Relaxed structures from a DFT study of an O vacancy holding one H in amorphous In-Ga-Zn oxide (In:Ga:Zn = 10:1:1)

They can include metastable forms and reference structures, such as a clean host or a free molecule. Learned potentials proposed many of the starting structures, and made any amorphous part.

A periodic cell (Ga6HIn60O104Zn6, charge +1), relaxed in r2SCAN:
177
Lattice="13.3122 0 0 0 13.3122 0 0 0 13.3122" pbc="T T T"
In 12.043 8.825 0.233
In 2.221 2.802 0.409
Zn 7.112 5.98 0.478
O 2.897 0.736 0.602
O 9.979 8.182 0.737
In 9.988 3.673 0.793
Zn 4.749 10.912 0.836
In 7.452 12.537 0.779
O 6.44 4.091 0.859
O 9.073 5.584 0.868
In 8.002 8.889 1.012
O 5.805 9.268 0.984
O 1.18 11.698 0.963
O 6.179 0.925 1.062
O 10.985 1.733 1.076
O 3.66 4.168 1.073
Zn 12.93 1.957 1.181
In 2.695 6.133 1.175
O 3.342 8.124 1.206
In 12.343 12.175 1.247
Ga 7.301 2.471 1.341
In 1.921 9.73 1.472
O 11.81 4.675 1.558
O 8.234 10.793 1.63
O 12.452 7.426 1.783
O 12.005 10.265 1.843
In 10.644 6.533 1.976
O 0.118 0.378 2.169
O 7.117 7.27 2.239
O 3.477 11.093 2.212
O 1.258 2.841 2.296
O 8.843 2.945 2.466
In 5.061 7.982 2.52
In 2.21 12.93 2.515
O 8.181 0.084 2.634
In 5.276 4.325 2.69
In 9.992 1.195 2.938
O 1.477 5.884 2.897
O 4.219 6.15 3.012
O 6.357 2.548 3.069
O 11.037 12.644 3.107
In 13.149 4.151 3.197
O 6.05 11.794 3.324
O 1.442 9.078 3.438
In 5.882 0.572 3.485
In 0.119 7.515 3.55
O 3.795 0.587 3.607
In 8.147 11.492 3.585
Ga 7.826 6.428 3.695
O 9.654 6.439 3.794
In 11.372 10.514 3.805
O 11.821 2.428 3.901
In 2.495 2.362 4.133
In 12.691 0.381 4.234
O 3.923 3.84 4.203
O 6.897 4.929 4.188
Ga 2.809 5.349 4.174
O 9.405 9.89 4.203
In 4.366 10.926 4.181
O 4.853 8.918 4.348
O 12.475 5.823 4.435
O 1.393 0.648 4.471
O 2.408 11.51 4.619
In 7.789 2.934 4.653
O 1.29 4.01 4.804
O 12.258 8.869 4.851
O 9.375 1.406 4.968
O 12.807 11.62 4.956
O 7.375 7.329 5.268
In 0.997 10.069 5.264
H 8.039 11.996 5.339
O 6.528 1.193 5.451
In 10.657 5.6 5.464
O 2.656 6.294 5.735
In 8.832 8.667 5.743
O 9.406 3.97 5.819
In 2.812 13.136 5.84
In 11.094 2.476 5.967
In 4.123 7.955 6.04
O 3.203 1.806 6.225
In 0.567 5.396 6.203
O 4.731 11.663 6.214
O 12.257 0.758 6.289
In 6.712 5.63 6.374
In 8.838 0.051 6.461
O 6.895 3.544 6.646
O 2.555 9.27 6.558
O 11.948 4.357 6.703
O 10.165 7.302 6.653
In 5.211 2.278 6.768
O 0.319 7.348 6.853
In 11.957 8.513 6.986
O 10.313 11.903 6.988
O 5.006 6.413 7.067
In 12.415 12.068 7.064
O 8.147 9.722 7.347
O 0.086 10.141 7.254
In 6.387 10.803 7.368
Zn 2.22 2.832 7.624
Zn 3.369 5.416 7.619
O 9.804 1.644 7.675
O 5.038 9.197 7.673
O 2.14 12.405 7.716
In 3.499 10.805 7.817
In 8.66 3.44 7.907
O 1.221 4.45 7.92
O 7.538 12.545 7.889
O 4.066 3.672 7.978
O 7.999 5.55 8.083
In 1.463 8.425 8.242
In 9.565 10.775 8.572
O 5.367 1.426 8.687
In 9.766 6.454 8.699
O 11.091 9.388 8.672
In 12.471 4.524 8.852
O 11.818 6.613 8.886
O 2.806 6.81 8.871
O 5.235 11.69 9.082
O 12.667 12.801 9.067
Ga 6.286 13.26 9.075
In 11.147 1.052 9.242
O 10.258 4.343 9.158
O 2.267 1.868 9.317
O 12.626 2.494 9.403
In 4.497 8.03 9.488
O 2.912 9.676 9.472
In 1.484 13.193 9.541
O 6.4 7.207 9.718
O 7.81 3.203 9.841
In 4.19 2.725 9.965
In 6.876 5.208 9.977
O 10.21 12.398 10.025
O 0.612 8.091 10.188
O 8.188 10.559 10.2
O 9.495 7.695 10.366
In 11.77 8.171 10.364
O 4.982 4.668 10.552
O 7.205 0.111 10.658
O 0.306 4.801 10.671
In 7.559 8.624 10.686
O 10.02 1.868 10.837
Ga 9.608 3.751 10.838
In 1.784 6.287 10.808
In 0.888 2.686 10.863
O 1.002 11.377 10.922
In 12.175 11.677 10.931
Ga 8.568 12.206 10.936
O 5.553 9.315 11.079
In 4.713 11.213 11.095
Zn 7.396 1.985 11.337
O 3.605 12.996 11.257
O 0.825 0.661 11.388
O 8.432 5.173 11.39
O 3.237 7.698 11.363
In 1.797 9.444 11.403
O 2.897 3.217 11.738
O 11.648 9.816 11.662
O 5.478 2.276 11.774
O 10.811 4.221 12.228
O 11.725 6.955 12.226
In 9.603 6.667 12.322
In 1.897 12.579 12.517
In 10.239 0.884 12.629
In 4.85 4.278 12.595
O 7.674 7.738 12.607
O 3.37 10.412 12.6
In 12.74 5.064 12.747
In 4.698 8.242 12.74
O 8.94 12.56 12.679
O 11.827 12.81 12.671
In 4.758 0.643 12.824
O 1.43 5.805 12.897
O 5.741 12.002 12.899
O 0.23 3.013 12.981
O 8.446 2.241 13.092
O 0.802 9.02 13.197
O 5.197 6.294 13.301

A periodic cell (Ga6HIn60O104Zn6, charge +1), relaxed in HSE06:
177
Lattice="13.3122 0 0 0 13.3122 0 0 0 13.3122" pbc="T T T"
In 12.042 8.831 0.235
In 2.221 2.825 0.404
Zn 7.117 5.982 0.482
O 2.889 0.769 0.584
O 9.975 8.189 0.749
In 9.995 3.669 0.789
O 9.087 5.582 0.836
Zn 4.759 10.883 0.849
In 7.468 12.54 0.78
O 6.424 4.091 0.862
O 1.205 11.713 0.942
O 3.643 4.204 1.046
In 7.997 8.88 1.02
O 5.794 9.229 0.993
O 6.191 0.918 1.07
O 10.989 1.727 1.075
Zn 12.932 1.973 1.194
In 2.652 6.136 1.173
O 3.33 8.102 1.219
Ga 7.306 2.474 1.333
In 12.362 12.191 1.251
In 1.935 9.737 1.466
O 11.811 4.677 1.559
O 8.161 10.777 1.656
O 12.428 7.446 1.791
O 11.979 10.292 1.826
In 10.638 6.528 1.955
O 0.148 0.375 2.172
O 3.478 11.098 2.223
O 1.235 2.865 2.285
O 7.123 7.259 2.251
O 8.851 2.936 2.445
In 5.057 7.963 2.522
In 2.219 12.943 2.487
O 8.214 0.068 2.612
In 5.27 4.321 2.689
In 9.988 1.201 2.946
O 1.471 5.912 2.901
O 4.226 6.14 3.006
O 6.368 2.559 3.054
O 11.065 12.67 3.102
In 13.137 4.167 3.203
O 1.403 9.11 3.422
O 6.034 11.841 3.379
O 3.753 0.635 3.544
In 5.83 0.607 3.478
In 0.104 7.531 3.54
In 8.126 11.513 3.595
Ga 7.838 6.409 3.7
O 9.665 6.391 3.769
In 11.373 10.522 3.79
O 11.814 2.424 3.905
In 2.466 2.367 4.135
In 12.691 0.381 4.229
O 3.888 3.837 4.159
O 6.899 4.922 4.206
Ga 2.802 5.357 4.164
O 9.411 9.932 4.235
In 4.367 10.927 4.199
O 4.824 8.913 4.337
O 12.479 5.838 4.442
O 1.377 0.663 4.504
O 2.425 11.527 4.643
In 7.761 2.922 4.678
O 1.277 4.024 4.79
O 12.255 8.877 4.84
O 12.8 11.618 4.945
O 9.343 1.401 4.98
O 7.428 7.313 5.276
In 1.002 10.089 5.255
H 8.059 12.026 5.342
O 6.442 1.253 5.418
In 10.655 5.596 5.46
O 2.646 6.298 5.726
O 9.405 3.966 5.822
In 8.844 8.68 5.752
In 2.774 13.147 5.865
In 11.081 2.477 5.956
In 4.117 7.962 6.043
O 3.206 1.801 6.225
In 0.564 5.402 6.196
O 4.734 11.629 6.235
O 12.208 0.738 6.269
In 6.74 5.628 6.383
In 8.899 0.026 6.49
O 10.183 7.305 6.643
O 2.548 9.266 6.56
O 6.902 3.545 6.678
O 11.943 4.351 6.686
In 5.203 2.287 6.795
O 0.305 7.337 6.893
O 5.015 6.403 7.001
In 11.971 8.526 6.958
O 10.316 11.87 7.027
In 12.4 12.062 7.053
O 0.08 10.156 7.224
O 8.149 9.741 7.339
In 6.383 10.802 7.388
Zn 2.221 2.83 7.639
Zn 3.387 5.425 7.608
O 9.819 1.639 7.685
O 5.033 9.189 7.689
O 2.162 12.405 7.738
In 3.501 10.793 7.824
O 7.504 12.57 7.848
In 8.671 3.435 7.916
O 1.203 4.444 7.898
O 4.055 3.671 7.99
O 8.017 5.551 8.092
In 1.475 8.409 8.243
In 9.586 10.723 8.597
O 5.364 1.429 8.704
In 9.784 6.441 8.704
O 11.11 9.351 8.658
In 12.48 4.509 8.839
O 11.816 6.575 8.926
O 2.819 6.809 8.873
O 10.27 4.322 9.148
O 5.239 11.683 9.108
O 12.66 12.795 9.057
Ga 6.283 13.257 9.072
In 11.164 1.056 9.248
O 2.274 1.857 9.328
O 12.642 2.491 9.4
In 4.491 8.036 9.504
O 2.893 9.664 9.462
In 1.453 13.199 9.527
O 6.387 7.199 9.722
O 7.842 3.205 9.856
In 4.194 2.725 9.977
In 6.908 5.213 9.989
O 10.226 12.368 10.03
O 0.617 8.097 10.187
O 8.199 10.545 10.201
O 9.488 7.702 10.343
In 11.778 8.155 10.361
O 7.225 0.102 10.638
O 5.039 4.627 10.559
O 0.319 4.798 10.66
In 7.549 8.614 10.68
O 10.054 1.849 10.844
Ga 9.631 3.739 10.833
In 1.763 6.302 10.81
In 0.899 2.694 10.859
O 1.001 11.387 10.937
In 12.176 11.671 10.945
Ga 8.581 12.199 10.929
O 5.553 9.304 11.077
In 4.733 11.204 11.125
Zn 7.381 1.978 11.334
O 3.612 12.958 11.316
O 0.816 0.67 11.363
O 8.481 5.19 11.362
O 3.224 7.689 11.358
In 1.795 9.452 11.405
O 11.669 9.8 11.649
O 2.897 3.234 11.729
O 5.463 2.255 11.793
O 10.832 4.175 12.233
O 11.71 6.949 12.228
In 9.598 6.696 12.312
In 1.875 12.624 12.507
In 10.241 0.881 12.638
In 4.855 4.286 12.593
O 7.704 7.766 12.6
O 3.413 10.329 12.604
In 12.731 5.049 12.726
In 4.669 8.242 12.74
O 8.937 12.566 12.673
O 11.823 12.798 12.679
In 4.759 0.634 12.85
O 1.396 5.826 12.894
O 5.745 11.999 12.925
O 0.248 3.014 12.972
O 8.447 2.242 13.084
O 0.8 9.048 13.202
O 5.231 6.302 13.25

A periodic cell (Ga6HIn60O104Zn6, charge -1), relaxed in r2SCAN:
177
Lattice="13.3122 0 0 0 13.3122 0 0 0 13.3122" pbc="T T T"
In 12.06 8.842 0.234
In 2.249 2.763 0.403
Zn 7.144 5.975 0.481
O 2.925 0.704 0.576
O 9.987 8.203 0.731
In 10.002 3.685 0.755
O 6.457 4.079 0.832
O 9.093 5.603 0.813
Zn 4.754 10.897 0.767
O 5.824 9.266 0.94
In 7.46 12.481 0.887
O 3.671 4.165 1.042
In 8.023 8.933 1.032
O 1.192 11.679 0.952
O 6.182 0.918 1.058
O 11.019 1.752 1.063
In 2.705 6.13 1.142
O 3.382 8.116 1.121
Zn 12.959 1.957 1.187
Ga 7.327 2.456 1.322
In 12.368 12.185 1.259
In 1.956 9.718 1.448
O 11.827 4.685 1.525
O 12.463 7.431 1.763
O 8.229 10.784 1.824
In 10.654 6.536 1.946
O 12.002 10.272 1.852
O 0.177 0.379 2.176
O 7.13 7.278 2.24
O 3.527 11.067 2.172
O 1.266 2.854 2.28
O 8.862 2.986 2.417
In 5.067 7.991 2.483
In 2.219 12.888 2.517
O 8.185 0.157 2.623
In 5.289 4.337 2.669
In 9.998 1.226 2.92
O 1.476 5.881 2.854
O 6.373 2.575 3.037
O 4.211 6.156 2.965
O 11.081 12.687 3.07
In 13.141 4.155 3.188
O 6.062 11.852 3.348
In 5.848 0.612 3.45
O 1.487 9.052 3.397
O 3.757 0.638 3.538
In 0.135 7.515 3.525
Ga 7.845 6.449 3.712
O 9.667 6.357 3.743
In 11.332 10.526 3.811
In 8.165 11.607 3.831
O 11.852 2.451 3.896
In 2.487 2.363 4.13
Ga 2.797 5.349 4.143
In 12.693 0.389 4.236
O 3.917 3.852 4.171
O 6.889 4.946 4.174
In 4.387 10.937 4.173
O 4.758 8.901 4.295
O 9.43 9.869 4.33
O 12.479 5.837 4.426
O 2.376 11.551 4.484
O 1.369 0.689 4.554
In 7.781 2.949 4.646
O 1.294 4.03 4.784
O 12.33 8.886 4.816
O 9.382 1.502 4.93
O 12.797 11.622 4.939
In 1.008 10.089 5.201
O 7.42 7.298 5.305
O 6.474 1.225 5.396
In 10.653 5.64 5.469
H 6.95 10.159 5.52
O 2.617 6.314 5.692
O 9.392 4.023 5.844
In 2.811 13.116 5.839
In 8.684 8.789 5.909
In 11.066 2.486 5.959
In 4.09 7.942 6.009
O 3.207 1.803 6.214
In 0.562 5.407 6.197
O 4.588 11.751 6.179
In 8.896 13.167 6.242
O 12.183 0.728 6.282
In 6.721 5.618 6.38
O 2.546 9.29 6.513
O 6.89 3.537 6.645
O 11.958 4.358 6.691
O 10.161 7.343 6.652
In 5.211 2.26 6.756
O 0.267 7.332 6.902
In 11.938 8.566 6.934
O 4.978 6.381 7.014
O 10.341 11.738 7.016
In 12.421 12.046 7.063
O 0.111 10.139 7.216
In 6.464 10.663 7.221
O 9.782 1.583 7.629
Zn 2.232 2.814 7.61
Zn 3.366 5.392 7.631
O 5.003 9.166 7.639
O 2.103 12.385 7.707
O 8.176 9.438 7.796
In 3.529 10.818 7.805
O 7.569 12.429 7.771
In 8.658 3.393 7.892
O 1.245 4.441 7.897
O 4.081 3.649 7.989
O 7.989 5.538 8.099
In 1.444 8.46 8.211
O 5.402 1.365 8.651
In 9.77 6.447 8.671
O 11.211 9.397 8.717
In 9.606 10.719 8.684
In 12.473 4.495 8.845
O 2.797 6.815 8.845
O 11.811 6.549 8.945
O 5.276 11.629 9.02
Ga 6.35 13.182 8.957
O 10.255 4.301 9.125
O 12.658 12.799 9.064
In 11.119 1.04 9.203
O 2.274 1.848 9.302
O 12.63 2.468 9.404
O 2.892 9.672 9.435
In 4.483 8.042 9.455
In 1.464 13.181 9.525
O 7.813 3.192 9.834
O 6.355 7.177 9.752
In 4.22 2.658 9.953
In 6.88 5.186 9.973
O 10.226 12.4 10.071
O 0.635 8.082 10.184
O 9.505 7.697 10.339
In 11.799 8.146 10.367
O 8.262 10.553 10.356
O 4.986 4.626 10.535
O 7.229 0.086 10.572
In 7.567 8.625 10.604
O 0.338 4.778 10.652
O 10.01 1.848 10.822
Ga 9.617 3.742 10.816
In 1.797 6.291 10.778
In 0.907 2.662 10.86
O 1.003 11.364 10.901
In 12.184 11.675 10.94
O 5.552 9.328 11.037
Ga 8.581 12.221 10.998
In 4.775 11.248 11.053
O 3.665 13.025 11.214
Zn 7.426 1.939 11.299
O 3.265 7.705 11.35
O 0.863 0.636 11.394
O 8.46 5.182 11.364
In 1.823 9.442 11.385
O 2.926 3.168 11.732
O 11.665 9.806 11.668
O 5.516 2.25 11.752
O 10.847 4.177 12.192
O 11.725 6.946 12.232
In 9.589 6.717 12.295
O 3.346 10.521 12.544
In 1.963 12.533 12.494
In 10.251 0.89 12.633
In 4.879 4.239 12.576
O 7.676 7.8 12.59
In 12.754 5.053 12.722
In 4.8 8.187 12.682
O 8.918 12.595 12.74
O 11.83 12.804 12.681
In 4.795 0.626 12.814
O 1.44 5.816 12.862
O 5.799 11.99 12.88
O 0.26 3.006 12.97
O 8.461 2.252 13.061
O 0.825 9.012 13.18
O 5.252 6.259 13.264

A periodic cell (Ga6HIn60O104Zn6, charge -1), relaxed in HSE06:
177
Lattice="13.3122 0 0 0 13.3122 0 0 0 13.3122" pbc="T T T"
In 12.055 8.851 0.239
In 2.252 2.774 0.402
Zn 7.156 5.966 0.486
O 2.922 0.723 0.557
O 9.985 8.21 0.75
In 10.015 3.679 0.756
O 6.444 4.072 0.842
O 9.111 5.601 0.794
Zn 4.766 10.864 0.769
O 5.81 9.221 0.943
O 1.209 11.689 0.926
In 7.472 12.491 0.88
O 3.656 4.192 1.016
O 6.182 0.916 1.063
O 11.03 1.744 1.065
In 2.666 6.125 1.142
O 3.369 8.09 1.125
In 8.02 8.923 1.053
Zn 12.967 1.964 1.212
Ga 7.337 2.45 1.32
In 12.392 12.206 1.272
In 1.96 9.719 1.438
O 11.831 4.691 1.53
O 12.439 7.455 1.778
O 11.984 10.302 1.837
O 8.15 10.774 1.84
In 10.651 6.533 1.936
O 0.225 0.37 2.207
O 3.525 11.056 2.167
O 1.243 2.876 2.274
O 7.132 7.265 2.256
O 8.874 2.978 2.393
In 5.059 7.973 2.487
In 2.241 12.876 2.479
O 8.216 0.152 2.582
In 5.285 4.326 2.671
In 9.994 1.229 2.93
O 1.473 5.912 2.859
O 6.387 2.578 3.03
O 4.22 6.143 2.954
O 11.114 12.716 3.062
In 13.125 4.163 3.203
In 5.793 0.646 3.448
O 1.449 9.084 3.38
O 6.024 11.903 3.373
O 3.705 0.679 3.489
In 0.125 7.529 3.521
O 9.675 6.317 3.728
Ga 7.855 6.419 3.714
In 11.332 10.529 3.798
In 8.136 11.631 3.835
O 11.848 2.452 3.907
In 2.454 2.366 4.143
O 3.881 3.845 4.123
Ga 2.79 5.357 4.135
In 12.701 0.391 4.246
O 6.888 4.931 4.191
In 4.374 10.943 4.178
O 4.718 8.904 4.278
O 9.447 9.863 4.313
O 12.483 5.85 4.434
O 2.367 11.591 4.467
O 1.334 0.746 4.672
In 7.756 2.936 4.678
O 1.286 4.055 4.772
O 12.338 8.894 4.814
O 9.355 1.508 4.936
O 12.782 11.618 4.934
In 1.009 10.115 5.191
O 7.472 7.273 5.311
O 6.406 1.282 5.373
In 10.655 5.627 5.467
H 6.891 10.126 5.49
O 2.62 6.319 5.685
O 9.387 4.027 5.853
In 8.72 8.779 5.88
In 2.793 13.126 5.862
In 11.041 2.474 5.96
In 4.083 7.957 6.009
O 3.235 1.804 6.222
In 0.56 5.411 6.196
O 4.55 11.749 6.178
In 8.893 13.091 6.19
O 12.135 0.706 6.27
In 6.748 5.62 6.397
O 2.54 9.299 6.509
O 10.19 7.332 6.647
O 6.899 3.544 6.682
O 11.954 4.35 6.681
In 5.213 2.272 6.792
O 0.27 7.325 6.932
In 11.959 8.565 6.916
O 4.992 6.385 6.958
O 10.337 11.74 7.062
In 12.396 12.045 7.055
O 0.104 10.153 7.195
In 6.469 10.657 7.191
O 9.804 1.608 7.644
Zn 2.242 2.814 7.622
Zn 3.388 5.407 7.621
O 5.001 9.173 7.644
O 8.2 9.472 7.732
O 2.126 12.39 7.733
O 7.509 12.445 7.716
In 3.537 10.82 7.818
In 8.675 3.395 7.907
O 1.231 4.434 7.878
O 4.076 3.657 8.008
O 8.008 5.545 8.116
In 1.459 8.457 8.207
O 5.403 1.371 8.674
In 9.793 6.441 8.678
O 11.219 9.353 8.702
In 9.631 10.676 8.695
In 12.483 4.479 8.837
O 2.813 6.821 8.849
O 11.816 6.52 8.981
O 5.262 11.625 9.044
Ga 6.337 13.17 8.95
O 10.268 4.298 9.131
O 12.648 12.799 9.058
In 11.126 1.046 9.203
O 2.28 1.844 9.314
O 12.643 2.465 9.411
O 2.882 9.661 9.424
In 4.482 8.055 9.466
In 1.432 13.193 9.509
O 6.351 7.182 9.758
O 7.85 3.201 9.854
In 4.223 2.663 9.967
In 6.913 5.2 9.992
O 10.243 12.367 10.078
O 0.64 8.09 10.178
O 9.498 7.699 10.327
O 8.266 10.535 10.338
In 11.809 8.134 10.367
O 7.253 0.073 10.544
O 5.045 4.593 10.546
O 0.355 4.774 10.645
In 7.56 8.618 10.625
O 10.046 1.834 10.834
Ga 9.636 3.733 10.82
In 1.777 6.308 10.777
In 0.918 2.662 10.862
O 0.997 11.368 10.907
In 12.185 11.677 10.96
Ga 8.593 12.206 10.983
O 5.546 9.317 11.054
In 4.787 11.239 11.075
Zn 7.416 1.927 11.289
O 3.25 7.704 11.346
O 3.68 13.001 11.256
O 0.869 0.635 11.378
O 8.497 5.196 11.357
In 1.816 9.449 11.384
O 2.931 3.177 11.729
O 11.684 9.794 11.659
O 5.507 2.232 11.766
O 10.864 4.147 12.203
O 11.715 6.942 12.235
In 9.592 6.739 12.293
O 3.358 10.485 12.539
In 1.964 12.545 12.476
In 10.248 0.884 12.645
In 4.888 4.238 12.577
O 7.714 7.826 12.595
In 12.751 5.038 12.707
In 4.769 8.174 12.685
O 8.912 12.594 12.724
O 11.824 12.794 12.699
In 4.798 0.619 12.831
O 1.412 5.836 12.858
O 5.802 11.986 12.898
O 0.279 3.001 12.967
O 8.464 2.247 13.054
O 5.293 6.258 13.21
O 0.819 9.032 13.181

A periodic cell (Ga6HIn60O104Zn6, charge +1), relaxed in r2SCAN:
177
Lattice="13.3122 0 0 0 13.3122 0 0 0 13.3122" pbc="T T T"
In 12.041 8.834 0.248
In 2.22 2.782 0.427
Zn 7.128 5.971 0.492
O 2.894 0.714 0.601
O 9.974 8.191 0.739
In 9.996 3.68 0.782
Zn 4.739 10.918 0.81
In 7.449 12.534 0.766
O 6.435 4.082 0.859
O 9.077 5.593 0.863
In 8.009 8.922 1.025
O 5.803 9.284 0.964
O 1.156 11.681 0.993
O 6.137 0.941 1.067
O 10.978 1.729 1.088
O 3.653 4.165 1.079
Zn 12.924 1.944 1.176
In 2.686 6.134 1.18
O 3.36 8.12 1.168
Ga 7.309 2.47 1.336
In 12.321 12.176 1.263
In 1.934 9.72 1.461
O 11.802 4.673 1.571
O 8.222 10.817 1.675
O 12.447 7.427 1.784
O 11.989 10.267 1.862
In 10.637 6.54 1.983
O 0.103 0.376 2.185
O 7.117 7.304 2.238
O 3.487 11.084 2.206
O 1.234 2.833 2.306
O 8.199 0.144 2.548
O 8.848 2.995 2.454
In 5.056 7.995 2.506
In 2.174 12.9 2.533
In 5.258 4.341 2.68
O 1.47 5.867 2.893
In 9.99 1.223 2.965
O 4.202 6.163 3.009
O 6.371 2.578 3.083
In 13.12 4.133 3.212
O 11.028 12.648 3.156
In 5.785 0.612 3.334
O 6.053 11.847 3.309
O 1.488 9.03 3.415
In 0.127 7.495 3.542
O 3.73 0.623 3.563
In 8.185 11.563 3.633
Ga 7.828 6.499 3.709
O 9.656 6.468 3.807
In 11.4 10.51 3.839
O 11.773 2.395 3.952
In 2.458 2.364 4.137
O 3.91 3.835 4.198
O 6.874 4.998 4.158
Ga 2.795 5.344 4.177
O 9.428 9.901 4.221
In 4.402 10.933 4.175
In 12.675 0.359 4.259
O 4.878 8.922 4.34
O 12.47 5.816 4.433
O 1.368 0.647 4.514
In 7.846 3.09 4.56
O 2.437 11.512 4.598
O 1.271 4.009 4.808
O 12.311 8.86 4.855
O 12.9 11.594 4.941
O 9.228 1.484 4.966
In 1.05 10.023 5.227
O 7.385 7.353 5.306
O 6.303 1.104 5.405
In 10.673 5.617 5.487
O 2.647 6.291 5.737
O 9.383 4.042 5.816
In 8.858 8.687 5.758
In 2.827 13.135 5.835
In 8.011 13.282 5.873
In 11.017 2.413 6.015
In 4.153 7.933 6.02
O 3.171 1.809 6.234
In 0.541 5.381 6.216
O 4.715 11.654 6.233
O 12.197 0.661 6.315
H 10.207 11.912 6.265
In 6.736 5.623 6.381
O 2.588 9.238 6.534
O 6.897 3.505 6.569
O 11.941 4.331 6.71
O 10.187 7.323 6.68
In 5.159 2.334 6.758
O 0.297 7.324 6.877
O 10.68 11.33 6.875
O 5.011 6.383 7.048
In 11.97 8.555 6.987
In 12.73 12.068 7.107
O 0.188 10.085 7.271
O 8.181 9.719 7.386
In 6.386 10.75 7.436
Zn 2.194 2.825 7.643
Zn 3.346 5.422 7.602
O 9.867 1.725 7.692
O 5.037 9.171 7.682
O 2.022 12.385 7.683
In 3.469 10.796 7.793
O 7.509 12.556 7.799
In 8.657 3.414 7.907
O 1.22 4.45 7.931
O 4.043 3.686 7.99
O 7.992 5.526 8.095
In 1.469 8.404 8.235
In 9.615 10.693 8.618
O 5.357 1.44 8.656
In 9.774 6.438 8.712
O 11.172 9.359 8.74
In 12.463 4.505 8.866
O 11.823 6.579 8.928
O 2.815 6.803 8.879
Ga 6.279 13.271 9.021
O 5.213 11.7 9.067
O 12.686 12.809 9.104
In 11.144 1.066 9.213
O 10.252 4.347 9.18
O 2.276 1.857 9.331
O 12.643 2.486 9.432
In 4.491 8.027 9.493
O 2.911 9.681 9.461
In 1.529 13.186 9.601
O 6.389 7.202 9.739
O 7.797 3.205 9.845
O 10.196 12.356 9.947
In 4.194 2.724 9.967
In 6.878 5.203 9.995
O 0.635 8.072 10.2
O 8.149 10.563 10.173
O 9.481 7.7 10.364
In 11.801 8.135 10.394
O 7.198 0.114 10.602
O 4.976 4.667 10.56
O 0.321 4.79 10.683
In 7.551 8.627 10.69
O 10.004 1.84 10.838
Ga 9.608 3.739 10.842
In 1.797 6.278 10.813
In 0.889 2.672 10.888
O 0.999 11.365 10.924
In 12.177 11.665 10.936
Ga 8.558 12.217 10.888
O 5.541 9.331 11.08
In 4.7 11.227 11.078
O 3.583 13.009 11.207
Zn 7.404 1.969 11.322
O 0.844 0.651 11.438
O 8.435 5.167 11.41
O 3.252 7.708 11.372
In 1.8 9.436 11.403
O 11.648 9.806 11.675
O 5.488 2.267 11.762
O 2.909 3.196 11.76
O 10.826 4.187 12.226
O 11.716 6.941 12.247
In 9.588 6.688 12.324
In 1.913 12.533 12.541
In 10.225 0.878 12.643
In 4.85 4.26 12.6
O 7.662 7.766 12.618
O 3.317 10.502 12.592
O 8.916 12.554 12.636
In 12.744 5.059 12.747
In 4.751 8.204 12.728
O 11.8 12.791 12.676
In 4.732 0.65 12.798
O 1.433 5.809 12.898
O 5.73 12.025 12.879
O 0.234 3.015 12.996
O 8.437 2.227 13.093
O 0.802 9.013 13.197
O 5.224 6.271 13.306
